Relaxed crystal structures

Sc2BiP (P63/mmc), relaxed in r2SCAN:
{"group": "P6_3/mmc", "cell": {"a": 3.927, "c": 13.556}, "sites": [["Sc", "4f", "1/3", "2/3", 0.6053], ["Bi", "2c", "1/3", "2/3", 0.25], ["P", "2a", 0, 0, 0]]}

Sc3P2Se (P-3m1), relaxed in r2SCAN:
{"group": "P-3m1", "cell": {"a": 3.785, "c": 9.351}, "sites": [["Sc", "1a", 0, 0, 0], ["Sc", "2d", "1/3", "2/3", 0.3127], ["P", "2d", "1/3", "2/3", 0.8364], ["Se", "1b", 0, 0, 0.5]]}

Sc3CP (Cmcm), relaxed in r2SCAN:
{"group": "Cmcm", "cell": {"a": 3.508, "b": 11.132, "c": 8.53}, "sites": [["Sc", "4c", 0, 0.0669, 0.25], ["Sc", "8f", 0, 0.371, 0.0578], ["C", "4a", 0, 0, 0], ["P", "4c", 0, 0.7455, 0.25]]}

Sc4PS3 (Pm-3m), relaxed in r2SCAN:
{"group": "Pm-3m", "cell": {"a": 5.234}, "sites": [["Sc", "1a", 0, 0, 0], ["Sc", "3c", 0, 0.5, 0.5], ["P", "1b", 0.5, 0.5, 0.5], ["S", "3d", 0.5, 0, 0]]}

Sc2CoP (Amm2), relaxed in r2SCAN:
{"group": "Amm2", "cell": {"a": 3.794, "b": 3.593, "c": 9.815}, "sites": [["Sc", "2a", 0, 0, 0], ["Sc", "2b", 0.5, 0, 0.2828], ["Co", "2a", 0, 0, 0.7156], ["P", "2b", 0.5, 0, 0.5693]]}

ScNbP (Pnma), relaxed in r2SCAN:
{"group": "Pnma", "cell": {"a": 6.919, "b": 3.58, "c": 8.282}, "sites": [["Sc", "4c", 0.0391, 0.25, 0.1642], ["Nb", "4c", 0.1331, 0.25, 0.5565], ["P", "4c", 0.258, 0.25, 0.8575]]}

Sc2PCl2 (P-3m1), relaxed in r2SCAN:
{"group": "P-3m1", "cell": {"a": 3.696, "c": 9.306}, "sites": [["Sc", "2d", "1/3", "2/3", 0.156], ["P", "1a", 0, 0, 0], ["Cl", "2d", "1/3", "2/3", 0.6768]]}

Sc4PS3 (I4/mmm), relaxed in r2SCAN:
{"group": "I4/mmm", "cell": {"a": 5.234, "c": 10.499}, "sites": [["P", "2a", 0, 0, 0], ["S", "2b", 0, 0, 0.5], ["S", "4d", 0, 0.5, 0.25], ["Sc", "4c", 0, 0.5, 0], ["Sc", "4e", 0, 0, 0.2419]]}
